Relaxed structures from a DFT study of interstitial H near the interface of amorphous HfO2 on amorphous InGaZn4O7

They can include metastable forms and reference structures, such as a clean host or a free molecule. Learned potentials proposed many of the starting structures, and made any amorphous part.

A periodic cell (Ga11HHf40In11O157Zn44, charge -1), relaxed in HSE06:
264
Lattice="11 0 0 0 11 0 0 0 26.5684" pbc="T T T"
O 4.362 8.613 0.156
O 10.941 7.112 0.547
O 2.929 6.479 0.667
In 1.455 2.503 0.832
O 6.755 8.941 0.921
O 9.702 9.49 0.87
Zn 0.15 10.779 1.036
Zn 7.335 7.079 1.096
O 6.156 5.529 1.328
Zn 5.91 1.759 1.406
O 1.273 4.463 1.452
Zn 2.835 8.358 1.461
O 1.834 9.951 1.528
O 5.14 10.955 1.529
In 7.965 10.478 1.575
O 10.856 1.572 2.014
Zn 4.41 6.024 1.975
Zn 3.302 0.055 2.169
Zn 10.153 7.909 2.177
O 7.819 1.397 2.299
O 2.611 1.861 2.46
Zn 5.514 9.123 2.496
O 5.394 3.186 2.582
O 8.876 4.093 2.692
Zn 6.894 4.342 2.708
Ga 9.294 2.336 2.769
O 8.422 7.217 2.78
O 4.209 7.79 2.898
Zn 1.469 5.148 3.2
O 3.451 5.39 3.605
O 7.023 9.927 3.58
Zn 0.979 1.823 3.712
In 3.733 3.186 3.728
O 0.103 6.473 3.667
O 10.24 9.142 3.923
O 3.948 10.579 4.031
In 9.026 5.677 4.122
Zn 5.752 0.179 4.423
O 1.718 3.505 4.427
Zn 8.192 8.645 4.424
O 9.95 1.854 4.503
O 7.073 4.854 4.631
Ga 3.592 7.011 4.622
O 2.166 8.331 4.593
Zn 10.121 10.916 4.731
Ga 0.383 7.922 4.778
O 5.004 2.056 5.047
O 1.246 0.281 5.096
Ga 2.708 10.008 5.184
Zn 6.36 3.338 5.51
O 8.262 7.165 5.666
O 5.023 7.357 5.726
Zn 1.025 4.656 5.9
O 10.02 4.929 5.857
Zn 9.547 3.03 6.104
Zn 6.503 6.121 6.093
O 8.868 10.392 6.11
O 2.362 6.065 6.223
O 5.969 10.817 6.414
O 0.064 7.914 6.582
Ga 1.167 1.319 6.656
O 7.75 2.389 6.742
Zn 4.653 1.306 6.786
Ga 7.652 0.477 6.948
O 0.451 2.968 6.922
O 5.333 4.474 6.9
Zn 5.286 8.928 6.853
O 3.249 9.467 6.901
In 9.436 6.544 7.318
O 2.834 1.088 7.393
Zn 10.152 9.546 7.365
Zn 3.691 5.306 7.467
Zn 1.99 7.662 7.548
O 0.081 0.275 7.712
O 7.597 5.522 7.991
O 6.253 8.321 8.446
O 5.201 2.009 8.539
In 6.532 3.664 8.459
Ga 2.652 10.44 8.5
Zn 0.614 3.864 8.726
O 10.662 5.56 8.713
O 9.343 8.367 8.739
O 7.668 0.23 8.754
O 3.475 6.875 8.771
O 2.577 4.14 8.907
O 1.436 9.079 8.863
Zn 3.291 2.355 9.247
Ga 0.232 0.901 9.449
Zn 5.732 0.48 9.59
In 6.728 6.475 9.626
O 4.167 10.228 9.64
Zn 4.547 8.292 9.716
O 2.036 0.783 9.818
O 10.664 2.567 9.815
In 7.672 9.322 9.857
O 5.335 4.917 10.051
In 10.874 8.911 10.264
Zn 8.224 1.342 10.426
O 7.329 3.12 10.411
In 3.281 5.545 10.414
Ga 10.262 5.919 10.444
O 10.098 10.848 10.372
O 8.428 6.1 10.877
O 6.205 8.006 10.952
O 3.995 2.139 11.105
O 0.503 7.122 11.059
O 6.885 10.979 11.095
Zn 5.53 3.362 11.399
O 8.96 8.838 11.507
In 3.337 0.026 11.57
Zn 8.437 4.255 11.622
O 3.723 7.308 11.596
O 10.455 4.552 11.665
Zn 10.729 2.616 11.789
O 1.58 9.921 11.969
O 2.414 4.727 12.127
Zn 2.023 8.066 12.123
O 9.046 1.565 12.253
Zn 9.466 10.603 12.253
Zn 2.652 2.703 12.461
Zn 8.301 7.355 12.577
Ga 5.161 7.979 12.619
O 4.741 9.781 12.606
O 0.951 1.901 13.042
Zn 0.634 5.474 12.997
Zn 6.397 10.778 12.963
O 5.169 4.009 13.219
O 6.515 6.978 13.445
O 3.691 0.919 13.514
O 8.213 4.052 13.533
O 1.449 7.169 13.719
Zn 1.043 10.895 13.727
O 6.483 1.601 13.773
Ga 8.219 2.222 13.826
Zn 3.495 4.97 13.78
O 10.216 9.899 13.874
Zn 6.558 5.042 14.022
O 9.503 6.616 13.969
O 7.206 9.536 14.281
O 2.913 3.174 14.415
Zn 10.738 8.047 14.358
O 0.028 4.393 14.522
Zn 4.049 10.239 14.597
Hf 4.758 2.232 14.706
O 4.504 8.165 14.656
O 2.168 9.682 14.923
O 9.263 1.379 15.061
Hf 1.024 2.729 15.154
Hf 9.366 5.147 15.43
Hf 2.542 7.705 15.419
Hf 8.791 10.253 15.378
O 3.113 5.768 15.482
Hf 6.563 7.826 15.516
O 1.024 0.807 15.555
O 7.344 5.892 15.648
O 4.795 0.702 16.055
O 8.09 3.67 16.127
O 5.156 3.802 16.053
O 0.616 7.716 16.18
O 8.489 8.293 16.177
O 7.595 0.434 16.56
O 10.329 9.894 16.579
O 10.649 2.985 16.765
O 2.128 3.267 16.82
Hf 1.341 10.31 16.898
O 5.379 6.56 16.984
O 5.884 9.105 16.967
Hf 8.848 2.036 17.127
Hf 3.486 4.7 17.178
O 2.888 8.781 17.2
Hf 6.639 4.763 17.339
O 9.761 5.849 17.323
Hf 10.159 7.958 17.556
Hf 5.892 0.077 17.653
O 1.967 0.755 18.071
Hf 4.493 7.952 18.156
O 10.185 1.048 18.32
Hf 0.926 2.375 18.37
O 3.061 6.299 18.386
O 7.768 3.275 18.532
O 4.984 4.254 18.514
O 0.303 9.493 18.665
O 7.516 6.001 18.812
O 8.749 8.745 18.912
O 4.766 9.911 18.932
O 7.547 0.469 19.002
H 10.208 3.311 19.15
O 5.159 1.542 19.189
O 2.315 3.896 19.194
O 0.456 7.075 19.333
Hf 9.131 4.942 19.41
Hf 9.392 10.662 19.58
O 5.584 7.52 19.849
Hf 4.175 3.257 20.085
Hf 1.834 5.754 20.096
Hf 7.622 7.762 20.258
O 0.817 2.004 20.45
Hf 1.075 8.811 20.384
Hf 7.229 2.017 20.464
O 2.432 10.343 20.528
Hf 4.388 10.987 20.528
O 10.889 4.833 20.715
O 2.734 7.605 20.748
O 9.076 1.273 20.832
O 8.495 3.791 20.933
O 8.946 6.467 20.903
O 5.86 3.462 21.101
O 10.875 10.373 21.078
O 3.414 1.67 21.206
O 3.571 5.028 21.187
O 8.349 9.58 21.289
O 6.19 0.469 21.39
Hf 10.261 2.798 21.455
Hf 4.678 7.413 21.691
Hf 1.642 0.721 21.821
O 4.691 9.477 21.912
O 10.942 7.995 22.069
O 6.708 8.018 22.16
O 1.393 5.936 22.338
Hf 10.195 5.914 22.463
O 5.736 5.913 22.667
O 7.492 2.302 22.753
Hf 9.853 9.831 22.836
Hf 6.563 10.053 22.758
O 10.898 1.258 22.865
O 1.769 3.283 22.947
Hf 6.586 4.078 22.952
O 1.657 9.73 22.987
Hf 2.991 4.714 23.137
O 10.325 3.944 23.166
O 8.277 5.489 23.426
O 3.563 7.258 23.387
Hf 1.541 7.718 23.439
O 8.279 10.836 23.622
O 4.643 3.509 23.65
O 2.37 1.002 23.779
O 8.845 8.225 23.763
Hf 7.09 7.073 24.088
O 5.694 0.522 24.244
Hf 0.548 2.486 24.456
O 10.974 6.723 24.484
O 6.029 8.858 24.522
Hf 7.72 1.503 24.662
O 10.782 9.662 24.715
Hf 4.06 1.893 24.838
Zn 9.159 4.128 24.882
O 2.476 5.656 24.885
O 9.54 2.085 25.031
O 7.227 3.614 24.977
Hf 1.839 10.436 24.981
O 5.592 6.127 25.278
O 2.148 8.418 25.264
Hf 3.897 7.158 25.485
O 2.404 2.892 25.594
Hf 9.853 8.089 25.631
O 10.987 4.099 25.726
O 3.642 0.034 25.771
O 8.189 7.004 25.902
O 0.805 0.876 26.033
Hf 5.527 10.171 26.074
Zn 5.919 4.4 26.249
O 7.236 0.377 26.341
O 5.152 2.581 26.343
Hf 1.085 5.641 26.392

A periodic cell (Ga11HHf40In11O157Zn44, charge -1), relaxed in HSE06:
264
Lattice="11 0 0 0 11 0 0 0 26.5684" pbc="T T T"
O 4.356 8.617 0.143
O 10.931 7.111 0.58
O 2.926 6.48 0.658
In 1.481 2.51 0.861
O 6.739 8.957 0.936
O 9.691 9.491 0.919
Zn 7.322 7.095 1.139
Zn 0.141 10.783 1.073
O 6.149 5.534 1.337
Zn 5.891 1.781 1.429
O 1.305 4.47 1.468
Zn 2.842 8.367 1.468
O 1.834 9.957 1.542
O 5.145 10.971 1.532
In 7.958 10.488 1.607
O 10.87 1.585 2.033
Zn 4.405 6.031 1.984
Zn 3.305 0.06 2.176
Zn 10.149 7.916 2.216
O 7.817 1.414 2.32
O 2.631 1.87 2.48
Zn 5.519 9.139 2.538
O 5.412 3.21 2.607
O 8.893 4.105 2.709
Zn 6.915 4.362 2.722
Ga 9.302 2.344 2.788
O 8.417 7.224 2.803
O 4.212 7.799 2.893
Zn 1.477 5.159 3.219
O 3.46 5.408 3.624
O 7.042 9.936 3.594
Zn 0.991 1.843 3.73
O 0.119 6.487 3.665
In 3.748 3.208 3.751
O 10.27 9.154 3.93
O 3.99 10.572 4.016
In 9.036 5.698 4.146
Zn 5.784 0.228 4.403
O 1.737 3.524 4.443
O 9.975 1.86 4.519
Zn 8.228 8.703 4.512
O 7.09 4.865 4.642
Ga 3.622 7.026 4.638
O 2.195 8.338 4.612
Ga 0.409 7.93 4.778
Zn 10.171 10.924 4.757
O 5.026 2.068 5.047
O 1.282 0.289 5.098
Ga 2.751 10.021 5.184
Zn 6.387 3.346 5.519
O 8.283 7.175 5.691
O 5.071 7.375 5.711
Zn 1.056 4.685 5.928
O 10.051 4.949 5.864
Zn 9.585 3.053 6.119
Zn 6.531 6.125 6.117
O 8.903 10.349 6.104
O 2.413 6.079 6.27
O 6.031 10.839 6.382
O 0.084 7.889 6.57
Ga 1.191 1.348 6.651
O 7.791 2.393 6.727
Zn 4.694 1.297 6.782
Zn 5.384 8.967 6.783
Ga 7.714 0.481 6.935
O 0.492 3.002 6.929
O 5.356 4.489 6.905
O 3.348 9.488 6.876
In 9.466 6.556 7.349
O 2.863 1.099 7.36
Zn 10.252 9.544 7.394
Zn 3.713 5.284 7.53
Zn 2.015 7.652 7.544
O 0.041 0.35 7.678
O 7.62 5.516 7.994
O 6.369 8.337 8.39
O 5.24 2.006 8.515
In 6.56 3.657 8.457
Ga 2.697 10.458 8.452
O 7.714 0.246 8.737
Zn 0.653 3.868 8.749
O 10.668 5.535 8.738
O 1.411 9.14 8.704
O 9.422 8.366 8.752
O 2.622 4.153 8.907
O 3.496 6.908 8.875
Zn 3.326 2.361 9.247
Ga 0.252 0.898 9.437
Zn 4.674 8.343 9.518
Zn 5.77 0.516 9.622
In 6.762 6.44 9.642
O 4.207 10.235 9.584
O 2.064 0.782 9.78
O 10.72 2.566 9.84
In 7.764 9.329 9.813
O 5.349 4.887 10.038
In 0.02 8.929 10.294
Zn 8.291 1.329 10.403
O 7.37 3.103 10.399
O 10.112 10.838 10.354
In 3.296 5.536 10.481
Ga 10.324 5.918 10.483
O 8.466 6.099 10.876
O 6.077 7.936 10.897
O 0.611 7.098 11.006
O 4.079 2.058 11.053
O 6.942 10.943 11.074
Zn 5.569 3.321 11.386
O 8.979 8.842 11.505
In 3.363 10.947 11.523
Zn 8.453 4.249 11.619
O 10.447 4.522 11.703
O 1.565 9.794 11.694
Zn 10.803 2.589 11.81
O 2.345 4.522 12.052
O 3.709 6.898 12.134
O 9.097 1.563 12.23
Zn 2.063 8.018 12.316
Zn 9.486 10.59 12.264
Zn 2.743 2.595 12.479
Zn 8.316 7.363 12.54
O 4.782 9.717 12.53
Ga 5.184 7.918 12.644
Zn 6.418 10.743 12.94
O 1.003 1.784 13.052
Zn 0.654 5.265 13.081
O 5.188 4.01 13.177
O 3.774 0.914 13.432
O 8.195 4.058 13.541
O 6.595 7.008 13.451
Zn 3.517 5.069 13.589
Zn 1.111 10.774 13.628
O 6.49 1.607 13.682
Ga 8.218 2.219 13.758
O 1.323 6.946 13.773
O 9.504 6.623 13.901
O 10.263 9.912 13.912
Zn 6.529 5.07 14.023
O 2.385 9.333 14.137
Zn 10.745 8.035 14.312
O 7.216 9.604 14.346
O 2.995 3.18 14.435
O 0.011 4.171 14.633
Zn 4.102 10.246 14.555
Hf 4.813 2.244 14.68
O 4.662 8.207 14.743
O 9.142 1.342 15.031
Hf 1.172 2.537 15.169
Hf 9.359 5.192 15.317
Hf 2.601 7.746 15.29
O 1.573 0.52 15.428
O 3.201 5.812 15.359
Hf 8.809 10.296 15.435
Hf 6.582 7.831 15.563
O 7.312 5.875 15.662
O 4.858 0.688 16.015
O 5.209 3.806 16.031
O 0.703 8.086 16.117
O 8.262 3.735 16.227
O 8.558 8.341 16.174
O 10.912 2.131 16.646
O 7.683 0.379 16.777
O 10.298 10.111 16.805
O 2.102 3.372 16.889
O 5.35 6.567 17.02
O 2.986 8.929 16.975
Hf 1.351 10.316 17.025
Hf 8.939 2.054 17.141
Hf 3.517 4.787 17.061
O 9.851 6.045 17.06
O 5.954 9.091 17.092
Hf 6.673 4.661 17.376
Hf 10.194 8.001 17.494
Hf 5.876 0.072 17.684
Hf 4.456 7.983 18.135
O 1.811 0.737 18.248
O 7.287 2.829 18.314
O 2.966 6.338 18.349
O 10.176 3.661 18.372
Hf 0.831 2.453 18.48
O 4.909 4.309 18.507
O 9.887 1.117 18.712
O 0.553 9.189 18.711
O 7.644 5.896 18.776
O 4.605 9.957 18.946
O 8.82 8.637 18.977
O 5.073 1.572 19.24
O 7.297 0.193 19.267
Hf 9.518 5.216 19.29
O 0.136 6.667 19.266
O 2.213 3.888 19.37
Hf 9.161 10.572 19.659
O 5.545 7.476 19.832
Hf 4.124 3.326 20.077
Hf 1.758 5.745 20.114
Hf 7.102 2.061 20.258
Hf 7.582 7.686 20.276
O 8.515 3.613 20.484
Hf 4.332 0.054 20.572
O 0.493 2.106 20.577
Hf 1.082 8.964 20.562
O 2.352 10.475 20.708
O 2.624 7.618 20.759
O 10.774 4.729 20.925
H 8.795 1.148 20.95
O 5.832 3.437 21.139
O 8.84 6.442 21.056
O 10.709 10.429 21.086
O 3.312 1.779 21.181
O 3.559 5.086 21.247
O 8.238 9.562 21.345
O 6.073 0.607 21.529
Hf 9.906 2.819 21.65
Hf 4.644 7.354 21.686
Hf 1.527 0.958 21.86
O 4.682 9.455 21.85
O 10.902 7.957 22.08
O 6.645 7.977 22.171
O 1.36 5.902 22.366
Hf 10.125 5.933 22.552
O 7.859 2.509 22.719
O 5.734 5.874 22.685
Hf 6.53 10.049 22.709
O 1.672 3.165 22.94
Hf 9.873 9.831 22.924
O 10.758 1.209 22.996
Hf 6.502 4.046 22.992
O 1.434 9.692 23.007
Hf 2.875 4.626 23.148
O 10.256 3.948 23.303
O 3.563 7.33 23.396
O 8.223 5.457 23.519
Hf 1.521 7.671 23.465
O 4.57 3.477 23.65
O 8.249 10.858 23.594
O 2.375 0.946 23.782
O 8.838 8.21 23.794
Hf 7.059 7.079 24.106
O 5.689 0.609 24.295
O 10.953 6.733 24.528
O 6.038 8.905 24.516
Hf 0.44 2.494 24.55
Hf 7.724 1.478 24.684
O 10.7 9.708 24.831
Hf 4.023 1.868 24.876
O 2.431 5.678 24.85
O 7.106 3.537 24.995
Zn 9.058 4.14 24.973
Hf 1.784 10.431 24.989
O 9.483 2.103 25.21
O 5.566 6.128 25.286
O 2.115 8.424 25.273
Hf 3.878 7.168 25.485
O 2.33 2.925 25.567
Hf 9.819 8.088 25.693
O 3.611 0.017 25.787
O 10.923 4.129 25.795
O 8.155 7.007 25.933
O 0.796 0.886 26.067
Hf 5.521 10.182 26.092
Zn 5.848 4.395 26.285
O 7.247 0.381 26.355
O 5.019 2.611 26.42
Hf 1.07 5.647 26.414

A periodic cell (Ga11HHf40In11O157Zn44, net moment 1 μB), relaxed in HSE06:
264
Lattice="11 0 0 0 11 0 0 0 26.5684" pbc="T T T"
O 4.358 8.549 0.093
O 2.906 6.398 0.622
O 10.916 7.082 0.558
In 1.461 2.506 0.826
O 9.68 9.473 0.902
O 6.709 8.935 0.962
Zn 7.311 7.084 1.129
Zn 0.11 10.779 1.064
O 6.14 5.526 1.339
Zn 5.881 1.737 1.429
O 1.211 4.452 1.424
Zn 2.831 8.326 1.409
O 1.837 9.937 1.378
O 5.115 10.933 1.531
In 7.938 10.459 1.614
O 10.842 1.566 2.013
Zn 4.388 6.008 1.977
Zn 3.269 0.033 2.145
Zn 10.139 7.884 2.202
O 7.8 1.388 2.315
O 2.6 1.848 2.445
O 5.386 3.183 2.589
Zn 5.476 9.122 2.555
O 8.864 4.09 2.697
Zn 6.887 4.336 2.721
Ga 9.278 2.331 2.775
O 8.401 7.216 2.797
O 4.154 7.781 2.865
Zn 1.44 5.144 3.169
O 3.422 5.383 3.591
O 6.997 9.925 3.604
Zn 0.96 1.826 3.709
In 3.716 3.184 3.725
O 0.091 6.483 3.661
O 10.231 9.149 3.928
O 3.934 10.566 4.008
In 9.011 5.677 4.131
Zn 5.728 0.199 4.428
O 1.7 3.508 4.405
O 9.943 1.857 4.506
Zn 8.185 8.666 4.464
O 7.062 4.857 4.634
Ga 3.553 6.999 4.627
O 2.15 8.343 4.588
Zn 10.119 10.922 4.741
Ga 0.372 7.928 4.783
O 1.244 0.289 5.093
O 4.984 2.064 5.051
Ga 2.703 10.013 5.185
Zn 6.347 3.343 5.515
O 8.254 7.169 5.677
O 5.016 7.374 5.684
Zn 1.025 4.665 5.884
O 10.021 4.938 5.856
Zn 9.545 3.039 6.107
Zn 6.489 6.135 6.082
O 8.857 10.385 6.108
O 2.369 6.075 6.2
O 5.96 10.83 6.413
O 0.064 7.922 6.588
Ga 1.165 1.332 6.651
O 7.746 2.395 6.735
Zn 4.649 1.317 6.796
Zn 5.282 8.933 6.831
Ga 7.647 0.484 6.942
O 0.458 2.986 6.917
O 5.332 4.496 6.9
O 3.248 9.476 6.899
In 9.439 6.551 7.321
O 2.83 1.097 7.391
Zn 10.155 9.56 7.371
Zn 3.683 5.315 7.468
Zn 1.984 7.682 7.548
O 0.067 0.3 7.707
O 7.61 5.522 7.992
O 6.253 8.33 8.424
O 5.198 2.03 8.54
In 6.535 3.68 8.455
Ga 2.656 10.459 8.501
O 7.669 0.246 8.749
Zn 0.622 3.887 8.718
O 10.688 5.592 8.711
O 9.345 8.386 8.748
O 3.468 6.894 8.761
O 2.586 4.163 8.91
O 1.432 9.107 8.861
Zn 3.293 2.376 9.251
Ga 0.238 0.928 9.442
Zn 5.737 0.503 9.589
In 6.74 6.497 9.606
O 4.171 10.25 9.641
Zn 4.552 8.313 9.68
O 2.041 0.806 9.82
O 10.673 2.595 9.814
In 7.68 9.349 9.85
O 5.344 4.946 10.055
In 10.877 8.941 10.266
Zn 8.238 1.362 10.42
O 7.333 3.137 10.405
In 3.292 5.572 10.415
Ga 10.286 5.95 10.44
O 10.106 10.883 10.375
O 8.447 6.134 10.86
O 6.221 8.037 10.925
O 6.893 0.009 11.093
O 4.003 2.165 11.11
O 0.512 7.159 11.075
Zn 5.537 3.392 11.4
O 8.972 8.886 11.513
In 3.349 0.053 11.572
Zn 8.456 4.28 11.58
O 3.733 7.342 11.585
O 10.474 4.581 11.662
Zn 10.752 2.643 11.786
O 1.594 9.949 11.985
O 2.432 4.769 12.141
Zn 2.035 8.089 12.131
O 9.062 1.603 12.25
Zn 9.489 10.643 12.26
Zn 2.669 2.745 12.456
Zn 8.314 7.384 12.542
Ga 5.185 8.015 12.573
O 4.754 9.806 12.615
O 0.974 1.933 13.048
Zn 0.654 5.497 12.993
Zn 6.404 10.823 12.956
O 5.174 4.043 13.227
O 6.53 7.033 13.423
O 3.727 0.947 13.522
O 8.227 4.112 13.497
O 1.464 7.194 13.743
Zn 1.075 10.94 13.725
O 6.507 1.643 13.778
Ga 8.234 2.285 13.805
Zn 3.499 5.004 13.812
O 9.534 6.674 13.931
O 10.228 9.956 13.904
Zn 6.568 5.095 13.979
Zn 10.761 8.105 14.336
O 7.19 9.592 14.302
O 2.93 3.199 14.407
O 0.044 4.412 14.533
Zn 4.087 10.277 14.611
Hf 4.779 2.259 14.71
O 4.521 8.187 14.682
O 2.213 9.729 14.928
O 9.286 1.45 15.05
Hf 1.054 2.756 15.167
Hf 9.374 5.219 15.367
Hf 2.587 7.74 15.418
Hf 8.787 10.312 15.382
O 3.108 5.79 15.532
Hf 6.575 7.876 15.495
O 1.009 0.83 15.565
O 7.354 5.942 15.611
O 4.832 0.737 16.072
O 8.13 3.716 16.074
O 5.193 3.833 16.068
O 0.628 7.944 16.185
O 8.522 8.34 16.154
O 7.617 0.502 16.587
O 10.249 10.05 16.69
O 2.205 3.242 16.801
O 10.72 3.033 16.855
Hf 1.315 10.284 16.862
O 5.42 6.582 16.991
O 5.922 9.136 16.975
Hf 8.893 2.1 17.06
Hf 3.541 4.694 17.215
O 9.792 5.912 17.248
O 2.917 8.768 17.212
Hf 6.674 4.81 17.307
Hf 10.137 8.001 17.552
Hf 5.92 0.108 17.675
O 1.985 0.72 18.051
Hf 4.539 7.978 18.151
O 10.181 1.164 18.423
Hf 1.056 2.366 18.395
O 3.1 6.296 18.437
O 7.85 3.355 18.473
O 5.076 4.287 18.538
O 0.307 9.501 18.681
O 7.593 6.048 18.821
O 8.755 8.73 18.948
O 4.791 9.923 18.942
O 7.569 0.471 19.067
H 9.947 2.673 19.116
O 2.482 3.842 19.127
O 5.181 1.542 19.204
O 0.472 7.074 19.343
Hf 9.177 4.894 19.362
Hf 9.396 10.652 19.625
O 5.61 7.512 19.856
Hf 1.825 5.699 20.041
Hf 4.258 3.235 20.089
O 0.061 4.484 20.146
Hf 7.664 7.681 20.267
O 0.858 1.915 20.435
Hf 1.089 8.787 20.388
Hf 7.294 1.999 20.558
O 2.467 10.315 20.583
Hf 4.41 10.977 20.553
O 9.128 1.236 20.93
O 8.627 3.715 20.859
O 9.035 6.375 20.927
O 2.695 7.546 20.873
O 5.93 3.488 21.126
O 10.91 10.35 21.084
O 3.453 1.665 21.238
O 3.489 4.926 21.248
O 8.383 9.562 21.319
O 6.209 0.471 21.431
Hf 10.363 2.805 21.493
Hf 4.684 7.38 21.69
Hf 1.665 0.704 21.865
O 4.736 9.446 21.898
O 10.974 8.012 22.09
O 6.747 7.97 22.168
O 1.228 5.829 22.285
O 5.728 5.891 22.647
Hf 10.014 6.11 22.731
Hf 6.605 9.998 22.73
O 7.48 2.329 22.778
O 1.521 3.079 22.785
Hf 9.922 9.847 22.844
O 10.858 1.126 22.915
Hf 6.433 4.042 23.06
O 10.237 4.066 23.094
Hf 2.748 4.523 23.089
O 1.64 9.697 23.053
O 3.623 7.33 23.415
Hf 1.609 7.652 23.392
O 8.167 5.425 23.544
O 4.498 3.458 23.631
O 8.964 8.001 23.675
O 8.281 10.749 23.669
O 2.352 0.956 23.84
Hf 7.046 7.061 24.118
O 5.682 0.534 24.273
Hf 0.479 2.364 24.511
O 0.003 6.715 24.544
O 6.107 8.878 24.521
Hf 7.679 1.435 24.666
O 2.408 5.645 24.765
O 10.726 9.678 24.774
Hf 4.034 1.832 24.874
Zn 9.1 4.047 24.859
O 9.505 2.049 25.038
O 7.143 3.508 25.042
Hf 1.822 10.359 25.045
O 5.584 6.052 25.261
O 2.098 8.336 25.269
O 2.34 2.925 25.519
Hf 3.876 7.074 25.471
O 10.944 4.074 25.674
Hf 9.853 8.088 25.678
O 3.632 10.989 25.798
O 8.148 7.084 25.921
O 0.793 0.871 26.055
Hf 5.522 10.137 26.097
Zn 5.883 4.351 26.323
Hf 1.047 5.618 26.344
O 7.219 0.36 26.368
O 5.03 2.576 26.407
